Relaxed structures from a DFT study of interstitial H in amorphous In-Zn oxide (In:Zn = 5:1)

They can include metastable forms and reference structures, such as a clean host or a free molecule. Learned potentials proposed many of the starting structures, and made any amorphous part.

A periodic cell (HIn60O102Zn12, charge +1), relaxed in HSE06:
175
Lattice="13.2563 0 0 0 13.2563 0 0 0 13.2563" pbc="T T T"
O 2.38 2.012 0.093
In 11.87 6.179 0.134
O 10.037 1.555 0.211
In 1.555 8.314 0.197
In 0.901 3.541 0.726
O 10.783 11.946 0.693
O 7.369 7.346 0.849
O 11.369 8.214 0.906
In 11.886 0.635 0.976
In 4.002 5.29 1.019
O 9.892 5.97 0.984
O 3.112 9.665 0.992
O 0.258 9.849 1.055
In 4.205 1.258 1.188
O 7.786 3.71 1.161
Zn 9.338 8.225 1.166
O 0.677 13.047 1.194
O 2.758 6.982 1.28
In 1.78 11.28 1.399
In 6.343 11.182 1.543
O 13.037 2.249 1.902
O 2.364 4.287 1.935
In 9.276 2.341 2.014
O 4.843 3.278 1.979
O 12.96 5.127 1.954
O 5.298 12.934 2.369
Zn 1.408 5.982 2.602
In 3.706 8.462 2.554
O 10.547 0.682 2.724
O 7.955 11.78 2.675
O 4.865 6.538 2.76
In 12.318 8.622 2.822
O 5.738 9.367 2.75
In 10.062 11.76 2.768
O 3.001 1.284 2.892
In 6.794 7.283 2.867
In 6.628 3.739 3.017
O 0.877 7.777 3.012
O 8.775 7.864 3.045
In 0.916 0.771 3.079
In 9.675 5.828 3.081
O 10.678 9.829 3.103
O 7.594 1.896 3.195
O 10.289 3.814 3.151
O 2.501 11.227 3.344
In 12.324 3.686 3.351
O 7.653 5.451 3.541
In 3.362 3.39 3.569
O 12.792 12.433 3.596
In 7.01 0.021 3.763
O 11.2 7.066 4.081
In 3.789 12.802 4.09
O 2.492 5.332 4.316
O 12.886 1.91 4.485
O 5.153 4.149 4.577
O 3.229 8.339 4.565
In 11.398 0.385 4.723
In 9.708 8.771 4.685
In 0.86 11.298 4.727
In 4.191 6.457 4.819
In 6.08 9.73 4.801
O 10.117 12.075 4.83
Zn 1.337 8.046 4.895
O 13.069 9.405 4.936
O 5.47 11.675 4.905
O 1.856 13.205 4.932
O 2.213 2.784 5.255
O 12.668 4.593 5.27
O 8.037 9.874 5.297
O 5.868 7.752 5.357
O 4.746 0.868 5.535
O 7.766 0.104 5.679
In 1.453 4.655 6.013
In 11.808 6.463 6.028
In 0.783 1.252 6.148
O 8.057 3.646 6.112
O 10.531 1.717 6.182
O 9.56 7.072 6.192
In 6.106 4.386 6.372
O 0.96 6.677 6.363
In 8.947 11.449 6.38
Zn 11.652 3.336 6.482
O 10.303 9.699 6.625
O 12.628 12.952 6.591
In 3.565 2.111 6.69
O 1.248 10.743 6.71
In 8.509 1.775 6.8
In 5.908 12.818 6.75
O 4.344 5.885 6.854
In 12.407 9.724 6.939
In 8.959 5.258 7.084
O 10.982 4.907 7.432
O 7.03 5.846 7.497
In 5.662 7.44 7.525
O 12.957 2.419 7.56
O 5.013 3.182 7.633
O 12.146 7.761 7.649
O 2.241 0.911 7.745
O 7.281 11.543 7.714
O 2.25 3.817 7.79
In 9.077 8.316 7.824
In 2.871 10.323 7.876
In 11.316 0.657 7.99
O 4.488 11.755 7.952
O 6.984 0.984 8.062
O 9.942 12.21 8.208
Zn 0.521 12.251 8.156
O 7.095 8.686 8.313
In 0.792 7.102 8.41
O 4.353 8.905 8.397
In 3.796 4.887 8.704
O 9.612 1.639 8.755
O 12.536 10.754 8.754
O 9.203 6.291 9.029
O 1.616 8.885 9.025
In 1.153 2.084 9.091
O 7.559 3.629 9.132
In 6.095 10.401 9.07
In 5.928 2.311 9.329
O 1.958 11.577 9.327
In 8.227 12.923 9.299
O 12.884 0.481 9.382
H 11.125 3.037 9.43
In 11.11 5.67 9.599
O 13.107 5.735 9.601
O 5.306 6.138 9.63
O 9.677 9.1 9.599
O 2.489 6.326 9.697
In 10.723 10.809 9.773
In 3.679 12.675 9.775
In 7.327 5.599 9.901
O 5.377 0.505 10.207
In 3.378 8.218 10.185
O 10.996 3.494 10.274
O 4.506 3.559 10.254
O 7.547 11.244 10.381
In 8.923 2.75 10.47
In 0.642 10.246 10.498
O 4.521 10.799 10.517
O 2.485 0.932 10.683
O 1.17 3.309 10.715
O 10.411 12.451 11.017
O 8.105 0.937 11.09
Zn 12.261 13.037 11.08
In 1.147 5.435 11.248
O 11.921 9.705 11.242
In 9.55 8.027 11.315
Zn 12.544 2.897 11.464
Zn 4.619 5.78 11.478
O 10.757 6.4 11.536
O 7.704 6.993 11.484
In 3.211 2.759 11.591
O 7.915 4.136 11.676
O 2.2 9.328 11.668
O 0.336 11.834 11.843
Zn 6.314 0.312 11.889
O 4.53 7.797 11.854
Zn 7.668 10.589 12.151
O 12.747 1.22 12.344
O 2.97 4.839 12.303
In 1.521 0.2 12.467
O 0.404 6.945 12.513
In 3.988 10.37 12.45
O 12.894 4.396 12.59
Zn 6.274 7.96 12.635
In 9.27 13.09 12.63
O 5.291 1.788 12.762
O 9.202 9.473 12.798
Zn 6.436 3.316 12.994
O 5.682 5.175 13.036
O 5.999 9.99 13.115
O 7.354 12.384 13.116
In 8.083 5.544 13.231
In 11.686 10.148 13.213
O 3.189 12.265 13.255

A periodic cell (HIn60O102Zn12, charge +1), relaxed in r2SCAN:
175
Lattice="13.2563 0 0 0 13.2563 0 0 0 13.2563" pbc="T T T"
O 2.374 1.992 0.099
In 11.87 6.144 0.148
O 10.029 1.602 0.184
In 1.542 8.305 0.193
In 0.894 3.515 0.69
O 10.766 11.993 0.678
O 7.381 7.36 0.887
O 11.355 8.192 0.891
In 11.875 0.658 0.955
In 4.012 5.276 1.015
O 9.892 5.926 1.011
O 3.109 9.666 0.974
In 4.183 1.207 1.143
O 7.776 3.699 1.119
O 0.234 9.848 1.07
Zn 9.331 8.242 1.198
O 0.674 13.044 1.175
O 2.764 6.972 1.262
In 1.778 11.279 1.38
In 6.345 11.155 1.542
O 13.023 2.251 1.896
O 4.822 3.26 1.941
O 2.34 4.28 1.923
In 9.277 2.36 2.02
O 12.944 5.147 1.952
O 5.283 12.923 2.348
Zn 1.403 5.974 2.585
In 3.678 8.465 2.556
O 10.542 0.705 2.73
O 4.861 6.511 2.749
O 5.721 9.361 2.74
O 7.953 11.774 2.683
In 12.341 8.618 2.796
In 10.068 11.783 2.763
O 2.991 1.26 2.878
In 6.794 7.263 2.923
In 6.605 3.745 2.964
O 0.94 7.796 2.991
O 10.666 9.83 3.038
In 0.903 0.764 3.068
In 9.691 5.827 3.107
O 8.783 7.845 3.072
O 10.282 3.803 3.215
O 7.607 1.924 3.257
O 2.517 11.175 3.328
In 12.335 3.684 3.355
In 3.339 3.36 3.546
O 7.659 5.41 3.629
O 12.773 12.409 3.568
In 6.974 0.028 3.735
O 11.242 7.079 4.06
In 3.777 12.787 4.078
O 2.472 5.322 4.303
O 12.91 1.894 4.487
O 5.131 4.134 4.549
O 3.248 8.356 4.601
In 11.417 0.376 4.746
In 9.734 8.81 4.672
In 0.852 11.26 4.687
In 4.173 6.441 4.799
In 6.067 9.715 4.797
O 10.141 12.053 4.837
Zn 1.348 8.042 4.893
O 13.052 9.372 4.9
O 5.452 11.664 4.894
O 1.85 13.163 4.928
O 2.225 2.764 5.263
O 12.699 4.59 5.257
O 5.921 7.693 5.289
O 8.028 9.873 5.302
O 4.769 0.885 5.492
O 7.759 0.026 5.65
In 1.462 4.642 6.027
In 11.872 6.494 6.008
In 0.814 1.226 6.161
O 10.554 1.75 6.171
O 9.574 7.136 6.151
In 6.081 4.43 6.327
O 8.024 3.601 6.412
O 0.964 6.685 6.356
In 8.95 11.44 6.394
Zn 11.673 3.364 6.492
O 10.319 9.722 6.628
O 12.607 12.968 6.628
In 8.53 1.648 6.719
In 3.604 2.123 6.698
O 1.2 10.738 6.696
In 5.876 12.794 6.742
O 4.352 5.879 6.844
In 12.423 9.75 6.936
In 9.011 5.344 7.017
O 11.018 4.951 7.378
O 12.988 2.428 7.541
O 7.049 5.839 7.51
In 5.679 7.445 7.491
O 12.143 7.798 7.647
O 5.05 3.211 7.657
O 7.272 11.548 7.734
O 2.29 0.906 7.773
O 2.276 3.811 7.81
In 9.126 8.326 7.847
In 2.842 10.302 7.846
O 4.451 11.739 7.923
In 11.318 0.774 8.049
O 6.913 0.997 8.019
H 7.714 3.528 8.222
O 9.953 12.229 8.189
Zn 0.478 12.265 8.175
O 7.111 8.67 8.315
O 4.347 8.885 8.333
In 0.767 7.092 8.426
O 9.477 1.564 8.73
In 3.825 4.892 8.729
O 12.527 10.754 8.788
O 9.238 6.277 9.009
O 1.603 8.885 9.015
In 1.162 2.115 9.102
In 6.107 10.387 9.082
O 7.54 3.604 9.183
O 1.912 11.561 9.317
In 8.219 12.964 9.3
O 12.901 0.49 9.403
In 5.862 2.213 9.367
O 13.106 5.692 9.588
O 9.58 9.179 9.629
In 11.096 5.455 9.66
O 5.337 6.158 9.653
O 2.509 6.336 9.699
In 3.63 12.651 9.741
In 10.688 10.863 9.754
In 7.378 5.725 9.939
O 5.381 0.383 10.215
In 3.391 8.254 10.171
O 4.551 3.545 10.274
O 10.967 3.474 10.354
O 7.522 11.295 10.415
In 0.594 10.216 10.499
O 4.462 10.705 10.459
In 9.082 2.73 10.554
O 2.49 0.926 10.678
O 1.209 3.311 10.751
O 10.374 12.524 10.996
O 8.044 1.002 11.112
Zn 12.232 13.068 11.089
In 1.149 5.431 11.244
O 11.813 9.647 11.248
Zn 12.447 2.913 11.413
In 9.734 8.106 11.356
Zn 4.633 5.835 11.497
O 7.791 7.095 11.52
In 3.223 2.764 11.609
O 7.882 4.19 11.592
O 10.761 6.367 11.556
O 2.172 9.334 11.666
Zn 6.289 0.28 11.91
O 4.556 7.85 11.861
O 0.258 11.802 11.86
Zn 7.713 10.588 12.155
O 12.767 1.248 12.335
O 3.01 4.859 12.3
In 1.499 0.191 12.438
In 4.006 10.341 12.436
O 0.386 6.957 12.485
O 12.898 4.39 12.576
Zn 6.32 7.987 12.645
In 9.236 13.117 12.641
O 5.271 1.807 12.712
Zn 6.437 3.333 12.917
O 9.242 9.536 12.857
O 5.718 5.203 13.027
O 6.029 9.986 13.089
O 7.326 12.396 13.14
In 8.105 5.571 13.204
In 11.655 10.172 13.229
O 3.21 12.285 13.236

A periodic cell (HIn60O102Zn12, charge +1), relaxed in HSE06:
175
Lattice="13.2563 0 0 0 13.2563 0 0 0 13.2563" pbc="T T T"
O 2.395 1.997 0.093
In 11.881 6.155 0.145
O 10.04 1.57 0.204
In 1.547 8.3 0.209
In 0.898 3.517 0.711
O 10.788 11.965 0.692
O 7.386 7.33 0.862
O 11.364 8.214 0.904
In 11.893 0.642 0.969
In 4 5.276 1.011
O 9.908 5.944 0.998
O 3.115 9.644 0.987
O 7.797 3.718 1.125
O 0.255 9.848 1.06
In 4.217 1.292 1.179
Zn 9.338 8.238 1.174
O 0.689 13.041 1.189
O 2.772 6.97 1.28
In 1.791 11.272 1.373
In 6.355 11.174 1.533
O 13.041 2.241 1.902
O 2.356 4.273 1.927
In 9.29 2.354 2.011
O 4.84 3.297 1.966
O 12.952 5.119 1.955
O 5.304 12.942 2.349
In 3.725 8.45 2.54
Zn 1.404 5.967 2.59
O 10.554 0.694 2.723
O 5.75 9.36 2.737
O 7.957 11.783 2.672
O 4.882 6.525 2.767
In 12.32 8.628 2.812
In 10.068 11.778 2.768
O 3.01 1.286 2.884
In 6.811 7.26 2.878
In 6.632 3.755 2.973
O 0.875 7.764 2.996
In 0.92 0.764 3.072
In 9.696 5.829 3.084
O 8.783 7.855 3.051
O 10.673 9.841 3.092
O 7.614 1.924 3.22
O 10.292 3.81 3.178
O 2.51 11.233 3.32
In 12.333 3.674 3.353
In 3.361 3.39 3.567
O 7.677 5.427 3.6
O 12.789 12.426 3.591
In 6.998 0.035 3.724
O 11.208 7.072 4.084
In 3.786 12.806 4.076
O 2.507 5.33 4.31
O 12.903 1.899 4.479
O 5.172 4.121 4.558
O 3.23 8.353 4.551
In 11.417 0.381 4.737
In 9.713 8.794 4.678
In 0.873 11.288 4.698
In 4.179 6.478 4.815
In 6.083 9.729 4.785
O 10.103 12.1 4.828
Zn 1.337 8.045 4.877
O 13.076 9.409 4.902
O 5.442 11.661 4.895
O 1.855 13.197 4.924
O 2.225 2.781 5.253
O 12.703 4.592 5.25
O 5.876 7.746 5.346
O 8.033 9.879 5.298
O 4.737 0.865 5.527
O 7.732 0.056 5.646
In 1.466 4.652 6.011
In 11.866 6.481 6.008
In 0.791 1.241 6.148
O 10.539 1.743 6.165
O 9.538 7.152 6.18
In 6.065 4.426 6.353
O 0.977 6.678 6.359
In 8.952 11.445 6.385
Zn 11.66 3.367 6.492
O 8.011 3.606 6.46
O 10.316 9.731 6.617
O 12.602 12.977 6.617
In 8.522 1.651 6.729
In 3.571 2.116 6.694
O 1.229 10.751 6.696
In 5.871 12.787 6.738
O 4.358 5.88 6.846
In 12.421 9.761 6.917
In 8.995 5.359 7.04
O 11.001 4.963 7.36
O 12.966 2.422 7.536
O 7.035 5.842 7.514
In 5.672 7.45 7.51
O 5.022 3.191 7.644
O 12.167 7.809 7.596
O 7.272 11.543 7.708
O 2.242 0.927 7.754
O 2.261 3.827 7.788
In 9.097 8.358 7.834
In 2.849 10.312 7.866
In 11.308 0.755 8.028
O 6.911 0.979 8.032
O 4.466 11.738 7.956
H 7.688 3.522 8.233
O 9.946 12.219 8.196
Zn 0.488 12.265 8.17
O 7.099 8.678 8.332
In 0.757 7.103 8.415
O 4.335 8.881 8.355
O 9.48 1.556 8.718
In 3.802 4.885 8.72
O 12.535 10.748 8.767
O 9.223 6.236 9.033
O 1.601 8.882 9.019
In 1.126 2.103 9.089
In 6.097 10.402 9.072
O 7.503 3.579 9.191
In 5.825 2.197 9.345
O 1.93 11.562 9.323
In 8.217 12.952 9.289
O 12.88 0.489 9.386
O 13.078 5.749 9.606
O 9.646 9.145 9.607
In 11.082 5.452 9.683
O 5.329 6.111 9.656
O 2.495 6.328 9.696
In 10.713 10.849 9.751
In 3.647 12.627 9.799
In 7.362 5.697 9.943
O 5.373 0.4 10.243
O 4.497 3.508 10.248
In 3.369 8.236 10.17
O 10.937 3.487 10.388
O 7.529 11.279 10.384
In 9.063 2.721 10.528
In 0.613 10.227 10.5
O 4.483 10.713 10.483
O 2.479 0.914 10.683
O 1.176 3.311 10.715
O 10.403 12.482 11.012
O 8.09 0.977 11.105
Zn 12.254 13.064 11.088
In 1.128 5.432 11.238
O 11.86 9.678 11.246
In 9.688 8.083 11.335
Zn 12.424 2.91 11.444
Zn 4.606 5.824 11.494
O 7.779 7.069 11.506
In 3.159 2.772 11.578
O 7.887 4.185 11.591
O 10.767 6.39 11.564
O 2.171 9.307 11.669
O 4.554 7.844 11.84
O 0.291 11.815 11.846
Zn 6.326 0.301 11.922
Zn 7.696 10.589 12.139
O 2.979 4.852 12.29
O 12.767 1.238 12.35
In 3.996 10.312 12.439
In 1.513 0.184 12.456
O 0.404 6.938 12.521
O 12.916 4.388 12.588
Zn 6.315 7.975 12.633
In 9.272 13.101 12.634
O 5.326 1.792 12.765
O 9.224 9.503 12.82
Zn 6.443 3.35 12.933
O 5.687 5.199 13.029
O 6.019 9.992 13.103
O 7.373 12.378 13.127
In 8.129 5.558 13.194
In 11.688 10.165 13.219
O 3.173 12.215 13.199

A periodic cell (HIn60O102Zn12, charge +1), relaxed in r2SCAN:
175
Lattice="13.2563 0 0 0 13.2563 0 0 0 13.2563" pbc="T T T"
In 11.554 10.048 0.014
O 2.356 2.027 0.096
In 7.959 5.421 0.064
In 1.562 8.409 0.082
O 3.169 12.451 0.137
O 9.99 1.512 0.223
In 11.876 6.146 0.173
In 0.976 3.572 0.731
O 10.73 11.923 0.704
In 11.853 0.629 0.946
In 3.927 5.593 0.899
O 7.303 7.3 0.888
O 3.09 9.787 0.923
O 9.806 5.897 1.033
O 11.353 8.109 0.98
O 0.209 9.834 1.037
In 4.138 1.046 1.097
O 7.739 3.448 1.164
Zn 9.294 8.081 1.195
O 0.603 13.057 1.16
O 2.609 7.13 1.329
In 1.684 11.309 1.428
In 6.338 11.073 1.479
O 13.029 2.278 1.885
O 2.495 4.358 1.902
O 13.001 5.154 1.996
In 9.312 2.307 2.059
O 4.916 2.823 2.095
O 5.274 12.819 2.347
In 3.517 8.681 2.644
O 7.991 11.763 2.553
Zn 1.409 6.026 2.652
O 4.73 6.674 2.718
O 10.571 0.673 2.768
O 5.661 9.434 2.757
In 10.084 11.731 2.804
O 2.934 1.16 2.873
In 6.698 7.304 2.917
In 12.313 8.569 2.878
In 6.579 3.649 2.983
In 0.881 0.762 3.063
O 0.919 7.829 3.148
O 8.709 7.837 3.096
O 10.653 9.783 3.098
O 10.27 3.777 3.242
In 9.616 5.799 3.154
O 2.529 11.086 3.344
In 12.333 3.681 3.365
O 7.555 5.408 3.379
In 3.374 3.315 3.5
O 7.738 1.892 3.571
O 12.835 12.361 3.582
In 6.926 13.138 3.668
O 11.174 7.041 4.1
In 3.771 12.783 4.12
O 2.424 5.343 4.321
O 12.928 1.878 4.498
O 5.088 4.25 4.509
O 3.204 8.439 4.707
In 9.66 8.759 4.714
In 0.894 11.215 4.742
In 11.486 0.326 4.768
In 4.11 6.508 4.78
In 6.052 9.753 4.821
O 10.19 12.034 4.878
Zn 1.305 8.039 5.035
O 13.013 9.391 4.972
O 5.445 11.713 4.951
O 1.875 13.109 4.984
O 2.234 2.764 5.235
O 12.624 4.577 5.29
O 5.922 7.721 5.261
O 8.021 9.989 5.256
O 7.774 13.182 5.532
O 4.77 0.945 5.569
In 8.441 1.913 5.68
O 8.078 3.917 5.849
In 1.404 4.638 6.009
O 10.486 1.748 6.138
In 11.742 6.452 6.084
In 0.865 1.215 6.169
In 6.133 4.619 6.233
O 9.537 7.003 6.228
O 0.902 6.66 6.421
In 8.977 11.46 6.449
Zn 11.641 3.335 6.523
O 10.269 9.669 6.63
O 12.632 12.967 6.627
In 3.616 2.24 6.724
O 1.266 10.69 6.74
O 4.327 6.076 6.848
In 5.969 12.955 6.777
In 12.371 9.742 6.951
In 8.956 5.166 7.269
O 7.182 1.58 7.486
O 13.001 2.404 7.512
O 10.99 4.872 7.504
O 7.044 5.937 7.546
O 5.052 3.444 7.575
In 5.696 7.552 7.566
O 12.083 7.795 7.686
O 2.37 0.944 7.827
O 2.276 3.816 7.774
In 9.139 8.265 7.876
In 2.894 10.264 7.917
O 4.564 11.693 7.896
O 7.384 11.897 7.892
In 11.251 0.725 8.016
H 8.034 1.461 8.003
O 7.136 8.917 8.107
O 10.14 12.066 8.224
Zn 0.497 12.236 8.183
In 0.7 7.115 8.473
In 3.802 4.979 8.649
O 4.469 9.033 8.707
O 12.629 10.69 8.797
O 9.44 1.377 8.888
In 1.109 2.116 9.12
O 7.839 3.787 9.077
O 9.236 6.357 9.142
O 1.684 8.832 9.079
In 6.135 10.574 9.086
In 6.117 2.586 9.165
O 2.029 11.606 9.302
O 12.868 0.46 9.373
In 8.56 12.797 9.528
In 3.649 12.943 9.488
O 5.489 0.715 9.619
O 13.069 5.683 9.615
O 5.298 6.287 9.6
In 11.072 5.405 9.735
O 2.445 6.267 9.682
O 9.648 9.097 9.668
In 10.834 10.716 9.842
In 7.329 5.651 9.943
O 4.624 3.72 10.288
In 3.447 8.017 10.293
O 10.919 3.439 10.432
O 7.65 11.118 10.434
In 0.731 10.262 10.502
In 9.016 2.691 10.571
O 2.516 1 10.67
O 1.157 3.293 10.766
O 4.85 11.641 10.809
O 10.323 12.413 11.048
Zn 12.195 13.042 11.074
O 7.977 0.895 11.178
In 1.119 5.399 11.251
In 9.521 7.914 11.315
O 12.016 9.68 11.304
Zn 4.73 5.498 11.447
Zn 6.081 0.057 11.518
Zn 12.419 2.925 11.476
In 3.294 2.759 11.601
O 10.751 6.334 11.619
O 7.63 6.973 11.55
O 2.418 9.446 11.603
O 7.766 4.047 11.696
O 0.375 11.887 11.776
O 4.421 7.404 12.046
Zn 7.69 10.448 12.193
O 12.699 1.223 12.319
O 2.937 4.803 12.324
In 1.474 0.282 12.433
O 0.413 7 12.443
In 3.994 10.679 12.435
O 5.173 1.625 12.56
O 12.904 4.404 12.636
Zn 6.159 7.883 12.701
In 9.124 13.041 12.726
O 9.254 9.386 12.85
Zn 6.403 3.074 12.942
O 5.928 9.864 13.018
O 7.222 12.25 13.07
O 5.67 4.98 13.162

A periodic cell (HIn60O102Zn12, charge +1), relaxed in HSE06:
175
Lattice="13.2563 0 0 0 13.2563 0 0 0 13.2563" pbc="T T T"
In 7.974 5.406 0.046
In 11.585 10.053 0.01
O 2.348 2.035 0.092
In 11.886 6.163 0.149
In 1.564 8.408 0.105
O 3.163 12.444 0.149
O 9.994 1.486 0.257
In 0.962 3.57 0.748
O 10.745 11.902 0.719
In 3.915 5.562 0.889
O 7.312 7.269 0.855
O 3.102 9.784 0.947
In 11.861 0.621 0.968
O 9.82 5.912 1.006
O 11.365 8.13 0.98
O 0.237 9.849 1.016
In 4.137 1.06 1.111
O 7.749 3.461 1.185
Zn 9.3 8.078 1.163
O 0.604 13.051 1.179
O 2.64 7.126 1.327
In 1.7 11.312 1.441
In 6.359 11.089 1.478
O 13.041 2.266 1.9
O 2.505 4.341 1.895
O 13.013 5.119 1.994
In 9.318 2.304 2.069
O 4.933 2.824 2.124
O 5.298 12.828 2.347
Zn 1.415 6.013 2.648
In 3.612 8.631 2.591
O 7.992 11.765 2.57
O 4.769 6.665 2.716
O 5.709 9.422 2.745
O 10.576 0.666 2.771
In 10.081 11.732 2.813
O 2.939 1.166 2.874
In 6.728 7.286 2.87
In 12.279 8.564 2.896
In 6.598 3.654 3.001
In 0.89 0.763 3.078
In 9.628 5.801 3.115
O 0.844 7.782 3.131
O 8.714 7.846 3.074
O 10.658 9.795 3.149
O 10.288 3.789 3.206
In 12.338 3.675 3.368
O 7.584 5.413 3.373
O 2.512 11.168 3.354
In 3.395 3.331 3.507
O 7.753 1.898 3.581
O 12.842 12.386 3.61
In 6.934 13.154 3.66
O 11.146 7.028 4.108
In 3.765 12.804 4.131
O 2.466 5.347 4.308
O 12.918 1.888 4.502
O 5.12 4.252 4.515
O 3.2 8.422 4.615
In 9.636 8.753 4.718
In 11.482 0.334 4.767
In 4.133 6.524 4.784
In 6.064 9.763 4.802
In 0.905 11.252 4.761
O 5.425 11.703 4.949
O 10.156 12.074 4.875
Zn 1.31 8.046 4.991
O 13.045 9.425 4.973
O 1.869 13.153 4.999
O 2.239 2.781 5.221
O 12.644 4.587 5.287
O 5.88 7.772 5.317
O 8.017 9.979 5.281
O 7.742 13.191 5.528
O 4.74 0.925 5.601
In 8.43 1.902 5.709
O 8.057 3.896 5.883
In 1.429 4.663 5.984
O 10.472 1.749 6.136
In 11.747 6.447 6.071
In 0.838 1.24 6.172
O 9.531 7.04 6.235
In 6.113 4.587 6.268
O 0.948 6.671 6.413
In 8.98 11.462 6.445
Zn 11.644 3.341 6.521
O 10.272 9.675 6.624
O 12.62 12.982 6.625
In 3.579 2.228 6.725
O 1.296 10.711 6.743
O 4.339 6.058 6.843
In 5.958 12.93 6.765
In 12.371 9.741 6.935
In 8.954 5.21 7.219
O 7.151 1.559 7.501
O 12.972 2.394 7.529
O 10.973 4.889 7.472
O 7.042 5.928 7.531
O 5.017 3.414 7.577
In 5.693 7.543 7.568
O 12.118 7.793 7.633
O 2.264 3.837 7.744
O 2.326 0.962 7.829
In 9.124 8.288 7.874
In 2.897 10.277 7.936
O 4.572 11.697 7.931
O 7.385 11.89 7.878
In 11.24 0.715 8.009
H 7.992 1.447 8.021
O 7.129 8.892 8.15
O 10.135 12.056 8.227
Zn 0.498 12.232 8.176
In 0.713 7.12 8.454
In 3.781 4.974 8.641
O 4.456 9.023 8.697
O 12.634 10.676 8.78
O 9.437 1.359 8.886
In 1.078 2.09 9.128
O 7.772 3.752 9.108
O 9.231 6.33 9.12
O 1.679 8.837 9.089
In 6.136 10.572 9.078
In 6.063 2.57 9.174
O 2.037 11.61 9.311
O 12.848 0.451 9.366
In 8.567 12.782 9.526
In 3.659 12.923 9.547
O 13.051 5.737 9.625
O 5.306 6.237 9.582
O 5.474 0.713 9.679
In 11.065 5.407 9.729
O 2.442 6.274 9.678
O 9.702 9.071 9.655
In 10.852 10.708 9.833
In 7.328 5.636 9.919
O 4.569 3.699 10.278
In 3.421 8.033 10.286
O 10.887 3.458 10.447
O 7.645 11.109 10.414
In 8.994 2.687 10.547
In 0.741 10.277 10.507
O 2.502 0.992 10.685
O 1.133 3.297 10.739
O 4.841 11.612 10.831
O 10.333 12.388 11.047
Zn 12.205 13.043 11.082
O 8.011 0.878 11.179
In 1.105 5.401 11.241
In 9.507 7.906 11.299
O 12.042 9.717 11.307
Zn 4.706 5.501 11.43
Zn 12.392 2.93 11.496
O 7.637 6.954 11.519
Zn 6.104 0.079 11.55
In 3.251 2.765 11.592
O 10.767 6.361 11.601
O 2.409 9.444 11.624
O 7.778 4.034 11.715
O 0.398 11.905 11.765
O 4.432 7.423 11.997
Zn 7.684 10.451 12.182
O 12.688 1.222 12.336
O 2.916 4.807 12.311
In 1.472 0.283 12.459
O 0.433 6.987 12.473
In 3.989 10.669 12.454
O 5.178 1.622 12.598
O 12.913 4.408 12.639
Zn 6.169 7.877 12.67
In 9.156 13.038 12.717
O 9.249 9.366 12.821
Zn 6.397 3.087 12.965
O 5.928 9.873 13.04
O 7.269 12.241 13.075
O 5.647 4.984 13.15
